Relaxed surfaces of Hf2BiB (P63/mmc)

Miller indices refer to the conventional cell with roughly a = 3.5 Å, c = 14.2 Å. A slab's termination, or an adsorbate's site, needn't be the most stable one. Unless it was free, the lattice is the bulk crystal's, which may come from another functional.

A (10-12) slab (8 B, 8 Bi and 16 Hf atoms), relaxed in r2SCAN+rVV10:
32
Lattice="3.5107 0 0 0 15.4804 0 0 0 26.2131" pbc="T T F"
Hf 0 11.072 7.65
Bi 0 8.237 7.849
Hf 1.755 5.804 8.769
B 1.755 11.824 8.819
Bi 0 0.215 9.039
B 0 4.341 9.028
Hf 1.755 2.742 9.487
Hf 1.755 9.869 10.228
Hf 0 12.564 10.286
Hf 0 4.548 11.391
Bi 1.755 7.103 11.354
B 0 10.641 11.657
B 1.755 3.029 11.791
Bi 1.755 14.433 11.92
Hf 0 1.475 12.081
Hf 1.755 11.43 13.035
Hf 0 8.783 13.178
Hf 1.755 3.257 14.132
Bi 0 5.78 14.293
B 0 1.704 14.422
B 1.755 9.572 14.556
Hf 1.755 0.185 14.822
Bi 0 13.11 14.859
Hf 1.755 7.649 15.927
Hf 0 10.343 15.985
Hf 0 1.991 16.727
B 1.755 0.392 17.185
Bi 1.755 4.517 17.174
B 0 8.389 17.394
Hf 0 14.409 17.444
Bi 1.755 11.975 18.364
Hf 1.755 9.141 18.563

A (0001) slab (2 B, 2 Bi and 4 Hf atoms), relaxed in r2SCAN+rVV10 with the first 3 atoms held:
8
Lattice="3.5107 0 0 -1.7553 3.0403 0 0 0 26.9008" pbc="T T F"
Bi 1.755 1.013 12.283
Hf 0 2.027 14.618
B 0 0 15.842
Hf 1.755 1.013 7.544
B 0 0 8.668
Hf 0 2.027 9.92
Hf 1.755 1.013 17.096
Bi 0 2.027 19.569

A (10-10) slab (8 B, 8 Bi and 16 Hf atoms), relaxed in r2SCAN+rVV10:
32
Lattice="3.5107 0 0 0 14.2362 0 0 0 28.1747" pbc="T T F"
Bi 1.755 10.677 7.065
Hf 0 8.642 8.643
Hf 0 12.713 8.643
B 1.755 7.402 9.548
B 1.755 13.953 9.548
Hf 0 1.041 10.512
Hf 0 6.078 10.512
Bi 0 10.677 10.691
Bi 1.755 3.559 10.836
Hf 1.755 8.442 11.657
Hf 1.755 12.912 11.657
B 0 7.165 12.585
B 0 14.189 12.585
Hf 1.755 1.233 13.504
Hf 1.755 5.885 13.504
Bi 1.755 10.677 13.902
Bi 0 3.559 14.272
Hf 0 8.351 14.67
Hf 0 13.003 14.67
B 1.755 0.047 15.589
B 1.755 7.071 15.589
Hf 0 1.324 16.518
Hf 0 5.794 16.518
Bi 0 10.677 17.339
Bi 1.755 3.559 17.484
Hf 1.755 8.159 17.662
Hf 1.755 13.196 17.662
B 0 0.283 18.627
B 0 6.835 18.627
Hf 1.755 1.523 19.532
Hf 1.755 5.595 19.532
Bi 0 3.559 21.11

A (10-10) slab (12 B, 12 Bi and 24 Hf atoms), relaxed in r2SCAN+rVV10:
48
Lattice="3.5107 0 0 0 14.2362 0 0 0 34.2553" pbc="T T F"
Bi 1.755 10.677 7.139
Hf 0 8.593 8.676
Hf 0 12.761 8.676
B 1.755 7.34 9.544
B 1.755 14.014 9.544
Hf 0 1.091 10.531
Hf 0 6.027 10.531
Bi 0 10.677 10.694
Bi 1.755 3.559 11.03
Hf 1.755 8.373 11.659
Hf 1.755 12.981 11.659
B 0 0.021 12.589
B 0 7.098 12.589
Hf 1.755 1.277 13.56
Hf 1.755 5.841 13.56
Bi 1.755 10.677 13.737
Bi 0 3.559 14.498
Hf 0 8.303 14.628
Hf 0 13.051 14.628
B 1.755 0.037 15.607
B 1.755 7.081 15.607
Hf 0 1.235 16.629
Hf 0 5.883 16.629
Bi 0 10.677 16.667
Bi 1.755 3.559 17.588
Hf 1.755 8.353 17.626
Hf 1.755 13.001 17.626
B 0 7.155 18.649
B 0 14.199 18.649
Hf 1.755 1.185 19.627
Hf 1.755 5.933 19.627
Bi 1.755 10.677 19.757
Bi 0 3.559 20.518
Hf 0 8.395 20.695
Hf 0 12.959 20.695
B 1.755 7.139 21.666
B 1.755 14.216 21.666
Hf 0 1.255 22.597
Hf 0 5.863 22.597
Bi 0 10.677 23.226
Bi 1.755 3.559 23.562
Hf 1.755 8.21 23.724
Hf 1.755 13.145 23.724
B 0 0.222 24.711
B 0 6.896 24.711
Hf 1.755 1.475 25.579
Hf 1.755 5.643 25.579
Bi 0 3.559 27.116

A (0001) slab (4 B, 4 Bi and 8 Hf atoms), relaxed in r2SCAN+rVV10:
16
Lattice="3.5107 0 0 0 6.0806 0 0 0 29.2362" pbc="T T F"
Bi 1.755 0.979 7.453
Hf 0 1.965 9.804
Hf 1.755 5.146 9.832
B 1.755 3.053 11.007
B 0 6.07 11.082
Hf 0 4.038 12.24
Hf 1.755 1.044 12.275
Bi 0 2.026 14.638
Bi 1.755 5.067 14.598
Hf 1.755 0.998 16.996
Hf 0 4.084 16.961
B 0 0.013 18.229
B 1.755 3.03 18.154
Hf 0 2.105 19.404
Hf 1.755 5.006 19.432
Bi 0 4.02 21.783

A (1 0 -1 12) slab (20 B, 20 Bi and 40 Hf atoms), relaxed in r2SCAN+rVV10 with the first 35 atoms held:
80
Lattice="3.5107 0 0 0 39.1629 0 0 0 28.3319" pbc="T T F"
Hf 1.755 29.032 11.921
Bi 1.755 2.937 11.956
Hf 1.755 16.005 11.99
Hf 0 8.507 12.289
Bi 0 21.575 12.324
Hf 0 34.642 12.359
B 0 10.84 12.692
B 0 30.421 12.692
Hf 0 26.2 13.026
Bi 0 0.105 13.061
Hf 0 13.173 13.096
Hf 1.755 5.674 13.394
Bi 1.755 18.742 13.429
Hf 1.755 31.81 13.464
B 1.755 8.007 13.798
B 1.755 27.589 13.798
Hf 1.755 23.368 14.131
Hf 1.755 10.34 14.201
Bi 1.755 36.435 14.166
Hf 0 2.842 14.5
Bi 0 15.91 14.534
Hf 0 28.978 14.569
B 0 5.175 14.903
B 0 24.756 14.903
Hf 0 20.535 15.236
Hf 0 7.508 15.306
Bi 0 33.603 15.271
Hf 1.755 0.01 15.605
Bi 1.755 13.078 15.64
Hf 1.755 26.145 15.674
B 1.755 2.343 16.008
B 1.755 21.924 16.008
Hf 1.755 17.703 16.342
Hf 1.755 4.676 16.411
Bi 1.755 30.771 16.376
Bi 1.755 14.207 7.396
Hf 1.755 1 7.586
Bi 0 33.017 7.733
Hf 0 19.098 7.843
B 0 2.457 8.252
Bi 0 11.45 8.426
Hf 0 37.492 8.632
Bi 1.755 30.053 8.84
Hf 1.755 16.82 8.97
Hf 1.755 3.667 9.15
B 1.755 19.222 9.257
B 1.755 38.804 9.412
Bi 1.755 8.69 9.519
Hf 1.755 34.593 9.734
Bi 0 27.255 9.934
Hf 0 14.108 10.085
Hf 0 1.027 10.189
B 0 16.435 10.523
B 0 36.045 10.463
Bi 0 5.928 10.607
Hf 0 18.774 10.828
Hf 0 31.848 10.791
Bi 1.755 24.404 11.051
Hf 1.755 11.328 11.165
Hf 1.755 37.399 11.265
B 1.755 13.663 11.613
B 1.755 33.238 11.623
Hf 0 23.314 16.709
Hf 0 36.4 16.706
Bi 0 10.163 16.967
B 0 19.115 17.088
B 0 38.744 17.132
Hf 0 15.103 17.353
Hf 0 1.874 17.453
Bi 0 27.772 17.66
Hf 1.755 20.435 17.845
Hf 1.755 33.635 17.837
Bi 1.755 7.359 17.975
B 1.755 35.961 18.202
B 1.755 16.292 18.281
Hf 1.755 38.233 18.576
Hf 0 17.758 18.922
B 0 33.195 19.418
Hf 0 35.544 19.731
Hf 1.755 33.287 20.834

A (20-23) slab (16 B, 16 Bi and 32 Hf atoms), relaxed in r2SCAN+rVV10 with the first 31 atoms held:
64
Lattice="3.5107 0 0 1.7553 29.8976 0 0 0 28.0406" pbc="T T F"
Bi 1.755 8.004 11.613
Hf 3.511 17.934 11.602
Hf 1.755 27.971 11.625
B 3.511 11.703 11.734
Hf 3.511 25.331 11.843
Hf 3.511 5.471 11.866
Bi 1.755 15.401 11.854
B 1.755 3.996 12.458
Hf 3.511 2.522 13.049
Hf 1.755 12.559 13.072
Bi 3.511 22.489 13.061
B 1.755 26.188 13.182
Hf 3.511 9.919 13.291
Hf 1.755 19.956 13.314
Bi 3.511 29.886 13.302
B 3.511 18.481 13.905
Bi 3.511 7.076 14.509
Hf 1.755 17.007 14.497
Hf 3.511 27.044 14.52
B 1.755 10.775 14.629
Bi 3.511 14.474 14.75
Hf 1.755 24.404 14.738
Hf 1.755 4.543 14.761
B 3.511 3.069 15.353
Hf 1.755 1.594 15.945
Hf 3.511 11.631 15.968
Bi 1.755 21.561 15.956
B 3.511 25.26 16.077
Hf 1.755 8.991 16.186
Hf 3.511 19.028 16.209
Bi 1.755 28.959 16.198
Hf 3.511 11.727 7.794
Bi 3.511 8.902 8.166
B 1.755 12.654 8.854
Hf 1.755 6.431 9.179
Hf 1.755 26.18 9.179
B 3.511 4.99 9.547
Bi 1.755 23.362 9.616
Bi 3.511 0.923 10.174
Hf 1.755 3.45 10.214
B 3.511 27.094 10.234
Hf 3.511 13.457 10.297
Hf 1.755 10.783 10.399
Hf 3.511 20.91 10.625
B 1.755 19.447 10.979
B 1.755 17.543 16.767
Hf 3.511 16.083 17.343
Hf 1.755 26.184 17.415
Hf 3.511 3.617 17.595
Bi 1.755 6.148 17.63
B 3.511 9.925 17.564
Bi 1.755 13.539 17.603
Hf 3.511 23.478 17.602
B 1.755 2.077 18.26
Hf 3.511 0.635 18.636
Hf 1.755 10.838 18.765
Hf 1.755 18.087 19.016
B 1.755 24.365 18.989
Bi 3.511 20.613 19.084
Bi 3.511 28.078 19.646
B 3.511 16.526 19.661
Hf 1.755 15.081 20.083
Hf 3.511 25.258 20.059
Bi 3.511 12.533 20.756

A (10-11) slab (8 B, 8 Bi and 16 Hf atoms), relaxed in r2SCAN+rVV10 with the first 13 atoms held:
32
Lattice="3.5107 0 0 1.7553 14.5572 0 0 0 27.8919" pbc="T T F"
B 3.511 12.652 11.72
Bi 1.755 8.96 11.968
Hf 3.511 6.465 12.471
Hf 1.755 13.637 12.967
B 1.755 5.056 13.207
Hf 3.511 11.032 13.447
Hf 3.511 3.648 13.942
Bi 1.755 1.152 14.445
B 1.755 12.017 14.693
Bi 3.511 8.325 14.941
Hf 1.755 5.83 15.444
Hf 3.511 13.002 15.94
B 3.511 4.421 16.18
Hf 3.511 12.265 7.76
Bi 3.51 9.504 8.428
B 1.755 13.27 8.739
Hf 1.754 7.195 9.691
Hf 3.511 14.23 10.085
B 3.51 5.792 10.202
Hf 1.756 11.595 10.478
Hf 1.755 4.356 10.994
Bi 3.51 1.894 11.132
Hf 1.756 10.411 16.498
Hf 1.756 3.012 16.881
Bi 3.511 0.512 17.394
B 3.511 11.498 17.731
Bi 1.756 7.695 18.158
Hf 3.511 5.174 18.356
Hf 1.756 12.529 18.845
B 1.756 3.681 19.143
Hf 3.511 2.285 19.718
Bi 3.511 14.391 20.667

A (10-13) slab (16 B, 16 Bi and 32 Hf atoms), relaxed in r2SCAN+rVV10:
64
Lattice="7.0213 0 0 1.7553 16.9074 0 0 0 25.2399" pbc="T T F"
B 1.756 16.74 7.685
Bi 1.791 3.694 8.265
Bi 5.232 3.689 8.271
Bi 1.755 11.833 8.427
Bi 5.268 11.921 8.495
Hf 1.755 14.723 8.63
Hf 5.265 14.855 8.622
Hf 1.713 0.491 8.936
Hf 5.308 0.49 8.935
B 1.755 7.783 8.904
B 5.266 7.775 8.899
Hf 3.515 9.274 8.865
Hf 7.017 9.27 8.863
Hf 3.511 6.128 9.111
Hf 7.021 6.118 9.097
B 3.53 15.292 10.046
B 7.001 15.293 10.046
Bi 3.512 1.962 10.94
Bi 7.02 1.98 10.946
Hf 3.519 13.123 11.074
Hf 7.013 13.123 11.073
Hf 1.753 7.602 11.255
Hf 5.268 7.605 11.26
B 3.51 6.045 11.43
B 7.022 6.033 11.419
Hf 1.757 4.454 11.462
Hf 5.264 4.457 11.465
Bi 3.517 10.144 11.627
Bi 7.015 10.147 11.625
Hf 1.755 15.735 11.581
Hf 5.266 15.75 11.575
B 1.755 13.626 12.619
B 5.266 13.628 12.621
Bi 1.749 0.203 13.613
Bi 5.272 0.2 13.615
Hf 1.755 11.504 13.665
Hf 5.266 11.52 13.659
B 1.756 4.301 13.81
B 5.266 4.314 13.821
Hf 3.509 5.893 13.778
Hf 7.024 5.89 13.775
Hf 3.513 2.745 13.984
Hf 7.019 2.742 13.98
Hf 3.502 14.132 14.166
Hf 7.03 14.131 14.167
Bi 1.754 8.384 14.299
Bi 5.268 8.366 14.294
B 3.491 11.962 15.194
B 7.041 11.962 15.194
Hf 1.755 4.219 16.129
Hf 5.266 4.229 16.143
B 3.511 2.564 16.336
B 7.021 2.572 16.341
Hf 3.553 9.856 16.304
Hf 6.979 9.857 16.305
Hf 1.751 1.073 16.375
Hf 5.27 1.077 16.377
Hf 1.756 12.4 16.617
Hf 5.266 12.531 16.61
Bi 1.754 15.333 16.745
Bi 5.266 15.422 16.813
Bi 3.475 6.653 16.975
Bi 7.056 6.658 16.969
B 5.266 10.514 17.555

A (10-17) slab (28 B, 28 Bi and 56 Hf atoms), relaxed in r2SCAN+rVV10:
112
Lattice="7.0213 0 0 1.7553 25.6047 0 0 0 26.8329" pbc="T T F"
Bi 3.513 7 7.265
B 1.757 24.993 7.423
Hf 1.757 22.805 7.702
Hf 5.265 23.064 7.731
Bi 5.273 18.563 7.837
Bi 1.759 18.655 7.768
Bi 7.021 5.488 8.098
Hf 3.513 9.89 8.194
Hf 7.021 9.896 8.188
B 1.746 11.498 8.515
B 5.277 11.499 8.517
Hf 3.439 25.265 8.861
Hf 7.094 25.264 8.86
Hf 3.509 12.934 8.99
Hf 7.024 12.937 8.976
B 3.535 22.96 9.176
B 6.998 22.96 9.175
Hf 3.523 20.593 9.405
Hf 7.011 20.594 9.406
Bi 1.842 3.1 9.524
Bi 5.182 3.1 9.524
Hf 1.753 7.503 9.735
Hf 5.27 7.502 9.736
Bi 1.759 15.53 9.705
Bi 5.264 15.529 9.717
B 3.512 9.044 10.332
B 7.022 9.016 10.271
Hf 1.76 10.524 10.709
Hf 5.263 10.523 10.711
Hf 1.755 22.873 10.779
Hf 5.266 22.892 10.779
Hf 1.755 18.212 11.026
Hf 5.266 18.215 11.048
B 1.756 20.576 11.001
B 5.266 20.584 11.012
Bi 3.51 0.496 11.256
Bi 7.02 0.454 11.305
Hf 3.511 4.986 11.338
Hf 7.022 4.99 11.292
Bi 7.02 12.807 11.841
B 1.76 6.481 11.872
B 5.262 6.48 11.872
Bi 3.513 12.798 11.852
Hf 3.511 7.97 12.381
Hf 7.022 7.964 12.381
Hf 3.508 20.426 12.526
Hf 7.024 20.427 12.526
Hf 3.509 15.697 12.602
Hf 7.024 15.698 12.601
B 3.508 18.041 12.627
B 7.024 18.041 12.629
Hf 1.746 2.489 12.855
Hf 5.275 2.489 12.856
Bi 3.503 23.449 13.151
Bi 7.03 23.444 13.154
B 3.511 3.958 13.416
B 7.021 3.958 13.416
Bi 1.747 10.076 13.679
Bi 5.274 10.071 13.682
Hf 1.746 5.427 13.977
Hf 5.275 5.426 13.978
B 1.753 15.479 14.203
B 5.268 15.479 14.206
Hf 1.753 17.822 14.232
Hf 5.268 17.823 14.231
Hf 1.753 13.093 14.307
Hf 5.269 13.094 14.307
Hf 5.266 25.55 14.452
Hf 1.755 25.556 14.452
B 1.759 1.435 14.961
B 5.262 1.434 14.961
Bi 1.756 20.713 14.992
Bi 5.263 20.722 14.981
Hf 3.51 2.929 15.495
Hf 7.021 2.926 15.541
Bi 7.022 7.461 15.528
Bi 3.511 7.42 15.577
B 3.511 12.936 15.821
B 7.021 12.944 15.831
Hf 3.511 15.305 15.785
Hf 7.021 15.308 15.806
Hf 3.51 10.628 16.053
Hf 7.021 10.647 16.054
Hf 3.513 22.997 16.122
Hf 7.017 22.996 16.124
B 5.265 24.476 16.501
B 1.754 24.505 16.562
Hf 1.751 0.413 17.097
Hf 5.268 0.413 17.098
Bi 3.512 17.991 17.115
Bi 7.017 17.99 17.128
Bi 1.84 4.815 17.309
Bi 5.18 4.815 17.308
Hf 1.766 12.926 17.427
Hf 5.254 12.927 17.428
B 1.779 10.56 17.657
B 5.242 10.56 17.657
Hf 5.268 20.586 17.842
Hf 1.752 20.583 17.857
Hf 1.683 8.256 17.973
Hf 5.337 8.255 17.972
B 3.499 22.021 18.316
B 7.03 22.022 18.318
Hf 1.756 23.624 18.645
Hf 5.264 23.63 18.639
Bi 7.022 2.427 18.735
Bi 3.503 14.957 18.996
Hf 3.511 10.456 19.102
Hf 7.02 10.715 19.131
Bi 7.018 14.865 19.065
B 7.02 8.527 19.41
Bi 3.508 0.915 19.568

A (1 0 -1 12) slab (20 B, 20 Bi and 40 Hf atoms), relaxed in r2SCAN+rVV10 with the first 35 atoms held:
80
Lattice="3.5107 0 0 0 39.1629 0 0 0 28.3319" pbc="T T F"
Hf 1.755 29.032 11.921
Bi 1.755 2.937 11.956
Hf 1.755 16.005 11.99
Hf 0 8.507 12.289
Bi 0 21.575 12.324
Hf 0 34.642 12.359
B 0 10.84 12.692
B 0 30.421 12.692
Hf 0 26.2 13.026
Bi 0 0.105 13.061
Hf 0 13.173 13.096
Hf 1.755 5.674 13.394
Bi 1.755 18.742 13.429
Hf 1.755 31.81 13.464
B 1.755 8.007 13.798
B 1.755 27.589 13.798
Hf 1.755 23.368 14.131
Hf 1.755 10.34 14.201
Bi 1.755 36.435 14.166
Hf 0 2.842 14.5
Bi 0 15.91 14.534
Hf 0 28.978 14.569
B 0 5.175 14.903
B 0 24.756 14.903
Hf 0 20.535 15.236
Hf 0 7.508 15.306
Bi 0 33.603 15.271
Hf 1.755 0.01 15.605
Bi 1.755 13.078 15.64
Hf 1.755 26.145 15.674
B 1.755 2.343 16.008
B 1.755 21.924 16.008
Hf 1.755 17.703 16.342
Hf 1.755 4.676 16.411
Bi 1.755 30.771 16.376
Bi 1.755 14.485 7.435
Hf 1.755 1.013 7.596
Bi 0 33.049 7.719
B 0 2.467 8.269
Bi 0 11.404 8.47
Hf 0 37.487 8.637
Bi 1.755 30.06 8.843
Hf 1.755 16.951 9.074
Hf 1.755 3.686 9.161
B 1.755 38.805 9.414
Bi 1.755 8.721 9.487
Hf 1.755 34.596 9.731
Bi 0 27.257 9.935
Hf 0 14.123 10.062
Hf 0 1.028 10.196
B 0 16.467 10.522
B 0 36.047 10.471
Bi 0 5.934 10.611
Hf 0 31.852 10.789
Hf 0 18.694 10.909
Bi 1.755 24.424 11.05
Hf 1.755 11.338 11.169
Hf 1.755 37.395 11.271
B 1.755 13.669 11.602
B 1.755 33.237 11.619
Hf 0 23.308 16.711
Hf 0 36.377 16.715
Bi 0 10.164 16.966
B 0 19.115 17.087
B 0 38.717 17.138
Hf 0 15.101 17.355
Hf 0 1.853 17.453
Bi 0 27.708 17.667
Hf 1.755 20.434 17.85
Hf 1.755 33.583 17.771
Bi 1.755 7.355 17.976
B 1.755 35.911 18.232
B 1.755 16.293 18.277
Hf 1.755 38.204 18.569
Hf 0 17.76 18.924
Hf 0 30.73 18.91
B 0 33.11 19.272
Hf 0 35.38 19.677
B 1.755 30.734 20.291
Hf 1.755 32.853 20.774

A (10-13) slab (8 B, 8 Bi and 16 Hf atoms), relaxed in r2SCAN+rVV10 with the first 9 atoms held:
32
Lattice="3.5107 0 0 1.7553 16.9074 0 0 0 25.7068" pbc="T T F"
B 3.511 8.707 11.573
Hf 3.511 6.583 12.62
Bi 1.755 12.25 12.64
Hf 1.755 1.01 12.66
B 1.755 16.34 12.853
Hf 3.511 14.763 13.047
Bi 3.511 3.523 13.067
Hf 1.755 9.19 13.087
B 1.755 7.067 14.133
Bi 1.755 15.538 7.331
Bi 3.511 6.927 7.396
Hf 3.511 9.762 7.718
B 3.511 2.79 7.762
Hf 1.755 4.279 7.76
Hf 1.755 1.126 8.036
B 1.755 10.334 8.989
Bi 3.511 13.916 9.834
Hf 1.755 8.178 10.034
Hf 3.511 2.654 10.136
B 1.755 1.092 10.342
Bi 1.755 5.225 10.493
Hf 1.755 16.403 10.472
Hf 3.511 10.803 10.57
Hf 1.755 4.928 15.185
Hf 1.755 16.289 15.155
Hf 1.755 13.137 15.424
B 3.511 14.628 15.39
Hf 3.511 7.587 15.623
Bi 3.511 10.53 15.651
Bi 1.755 1.819 15.844
B 3.511 5.457 16.745
Hf 1.755 6.349 17.834

A (10-15) slab (20 B, 20 Bi and 40 Hf atoms), relaxed in r2SCAN+rVV10:
80
Lattice="7.0213 0 0 1.7553 20.8268 0 0 0 25.391" pbc="T T F"
Bi 5.257 15.771 7.421
Bi 1.752 15.376 7.553
B 1.759 20.537 7.598
Hf 1.756 18.366 8.109
Hf 5.261 18.59 8.115
Hf 1.746 7.611 8.669
Hf 5.273 7.612 8.666
B 3.508 9.216 8.69
B 7.022 9.224 8.696
Bi 1.777 3.639 8.939
Bi 5.241 3.65 8.929
Hf 5.263 10.687 8.943
Hf 1.689 0.119 8.99
Hf 5.335 0.113 8.991
Hf 1.757 10.7 8.988
Bi 3.52 13.32 9.424
Bi 7.02 13.319 9.423
B 3.527 18.69 9.633
B 7.001 18.687 9.628
Hf 3.527 16.339 10.068
Hf 7.001 16.338 10.065
Hf 3.511 5.603 10.515
Hf 7.021 5.594 10.495
B 1.754 7.153 10.893
B 5.267 7.155 10.891
Hf 3.511 8.68 11.062
Hf 7.02 8.679 11.07
Bi 3.513 1.076 11.222
Hf 1.752 18.736 11.21
Hf 5.266 18.765 11.213
Bi 7.018 1.078 11.25
B 1.755 16.416 11.684
B 5.265 16.428 11.691
Bi 1.763 11.063 11.85
Bi 5.262 11.108 11.8
Hf 1.762 14.074 12.105
Hf 5.26 14.097 12.109
Hf 1.765 3.326 12.287
Hf 5.256 3.325 12.29
B 3.511 4.875 12.705
B 7.021 4.856 12.686
Hf 1.746 6.405 13.104
Hf 5.276 6.406 13.101
Hf 3.504 16.484 13.286
Hf 7.027 16.461 13.282
Bi 3.503 19.495 13.541
Bi 7.025 19.45 13.591
B 3.511 14.142 13.707
B 7.023 14.13 13.701
Bi 3.514 8.653 14.141
Bi 7.019 8.655 14.169
Hf 3.514 11.822 14.181
Hf 7.021 11.793 14.178
Hf 3.512 1.052 14.321
Hf 7.021 1.051 14.329
B 1.757 2.578 14.498
B 5.265 2.576 14.5
Hf 3.511 4.138 14.896
Hf 7.021 4.128 14.876
Hf 1.739 14.219 15.323
Hf 5.286 14.22 15.326
B 1.739 11.868 15.758
B 5.286 11.871 15.763
Bi 1.746 17.238 15.967
Bi 5.267 17.239 15.968
Hf 1.822 9.612 16.401
Hf 5.197 9.618 16.4
Hf 3.509 19.858 16.403
Hf 7.025 19.871 16.448
Bi 1.734 6.092 16.452
Bi 5.291 6.082 16.462
B 3.51 0.507 16.695
B 7.024 0.515 16.701
Hf 1.765 2.12 16.722
Hf 5.259 2.12 16.725
Hf 7.027 11.968 17.276
Hf 3.51 12.192 17.282
B 3.507 10.021 17.793
Bi 3.514 15.181 17.838
Bi 7.031 14.787 17.97

A (1 0 -1 11) slab (18 B, 18 Bi and 36 Hf atoms), relaxed in r2SCAN+rVV10 with the first 32 atoms held:
72
Lattice="3.5107 0 0 1.7553 36.3474 0 0 0 27.9347" pbc="T T F"
Hf 3.511 32.129 11.633
B 3.511 16.766 11.767
Hf 3.511 1.402 11.901
Hf 3.511 19.11 12.099
Bi 1.755 24.687 12.263
B 1.755 33.541 12.362
Bi 3.511 6.047 12.462
Hf 1.755 11.624 12.626
Hf 1.755 29.331 12.824
B 1.755 13.968 12.958
Hf 3.511 34.952 13.091
Hf 1.755 16.312 13.29
Bi 3.511 21.889 13.454
B 3.511 30.743 13.553
Bi 1.755 3.249 13.652
Hf 3.511 8.826 13.817
Hf 3.511 26.534 14.015
B 3.511 11.171 14.149
Hf 1.755 32.155 14.282
Hf 3.511 13.515 14.481
Bi 1.755 19.092 14.645
B 1.755 27.946 14.744
Bi 3.511 0.452 14.843
Hf 1.755 6.029 15.007
Hf 1.755 23.737 15.206
B 1.755 8.373 15.339
Hf 3.511 29.357 15.473
Hf 1.755 10.718 15.671
Bi 3.511 16.295 15.836
B 3.511 25.148 15.935
Bi 3.511 34.002 16.034
Hf 3.511 3.232 16.198
Bi 1.754 36.056 7.296
Bi 3.513 17.182 7.55
Hf 1.755 22.102 7.866
Hf 3.509 3.989 8.145
Bi 3.51 33.051 8.526
B 1.753 5.472 8.72
Bi 1.756 14.46 8.665
Hf 3.51 19.838 9.055
Hf 1.755 1.311 9.271
B 3.51 22.249 9.27
Hf 3.508 6.703 9.621
Bi 1.753 30.296 9.695
Bi 3.511 11.72 9.85
B 3.51 2.734 10.029
Hf 1.756 17.166 10.24
Hf 1.755 34.905 10.41
B 1.755 19.502 10.618
Hf 1.754 4.121 10.731
Hf 1.755 21.844 10.856
Bi 3.512 27.48 10.909
Bi 1.755 8.981 11.033
B 3.511 36.327 11.197
Hf 3.511 14.41 11.412
Hf 3.511 21.012 16.355
B 3.511 5.609 16.533
Hf 1.756 26.556 16.594
Hf 3.511 7.911 16.801
B 1.756 22.403 17.101
Bi 1.753 13.347 17.193
Hf 1.755 0.524 17.435
Bi 1.758 31.048 17.407
Hf 1.754 18.397 17.463
B 1.755 2.87 17.706
Hf 3.511 23.747 17.826
Hf 1.755 5.152 17.995
B 3.51 19.624 18.335
B 3.51 0.143 19.026
Hf 1.755 21.093 18.957
Hf 3.511 2.503 19.256
Hf 1.755 0.298 20.44

A (1 0 -1 11) slab (18 B, 18 Bi and 36 Hf atoms), relaxed in r2SCAN+rVV10 with the first 32 atoms held:
72
Lattice="3.5107 0 0 1.7553 36.3474 0 0 0 27.9347" pbc="T T F"
Hf 3.511 32.129 11.633
B 3.511 16.766 11.767
Hf 3.511 1.402 11.901
Hf 3.511 19.11 12.099
Bi 1.755 24.687 12.263
B 1.755 33.541 12.362
Bi 3.511 6.047 12.462
Hf 1.755 11.624 12.626
Hf 1.755 29.331 12.824
B 1.755 13.968 12.958
Hf 3.511 34.952 13.091
Hf 1.755 16.312 13.29
Bi 3.511 21.889 13.454
B 3.511 30.743 13.553
Bi 1.755 3.249 13.652
Hf 3.511 8.826 13.817
Hf 3.511 26.534 14.015
B 3.511 11.171 14.149
Hf 1.755 32.155 14.282
Hf 3.511 13.515 14.481
Bi 1.755 19.092 14.645
B 1.755 27.946 14.744
Bi 3.511 0.452 14.843
Hf 1.755 6.029 15.007
Hf 1.755 23.737 15.206
B 1.755 8.373 15.339
Hf 3.511 29.357 15.473
Hf 1.755 10.718 15.671
Bi 3.511 16.295 15.836
B 3.511 25.148 15.935
Bi 3.511 34.002 16.034
Hf 3.511 3.232 16.198
Bi 1.755 36.086 7.285
Bi 3.511 17.203 7.561
Hf 3.51 3.983 8.148
Bi 3.511 33.054 8.532
B 1.754 5.47 8.728
Bi 1.754 14.401 8.693
Hf 3.511 19.798 9.085
Hf 1.756 1.314 9.269
B 3.511 22.011 9.492
Hf 3.509 6.703 9.62
Bi 1.752 30.298 9.698
Bi 3.51 11.728 9.841
B 3.51 2.735 10.034
Hf 1.755 17.17 10.233
Hf 1.756 34.91 10.409
B 1.755 19.516 10.603
Hf 1.755 4.117 10.735
Hf 1.756 21.9 10.839
Bi 3.51 27.478 10.913
Bi 1.76 8.976 11.039
B 3.511 36.328 11.197
Hf 3.51 14.402 11.424
Hf 3.511 21.01 16.367
B 3.511 5.585 16.533
Hf 1.755 26.551 16.597
Hf 3.511 7.891 16.807
B 1.756 22.406 17.114
Bi 1.755 13.369 17.179
Hf 1.756 0.484 17.311
Bi 1.753 30.967 17.441
Hf 1.756 18.401 17.46
B 1.755 2.846 17.771
Hf 3.511 23.75 17.821
Hf 1.755 5.145 17.97
B 3.511 19.618 18.355
Hf 1.756 34.131 18.505
B 0 0.014 18.795
Hf 1.756 21.078 18.962
Hf 3.511 2.281 19.226
Hf 3.511 35.994 20.215
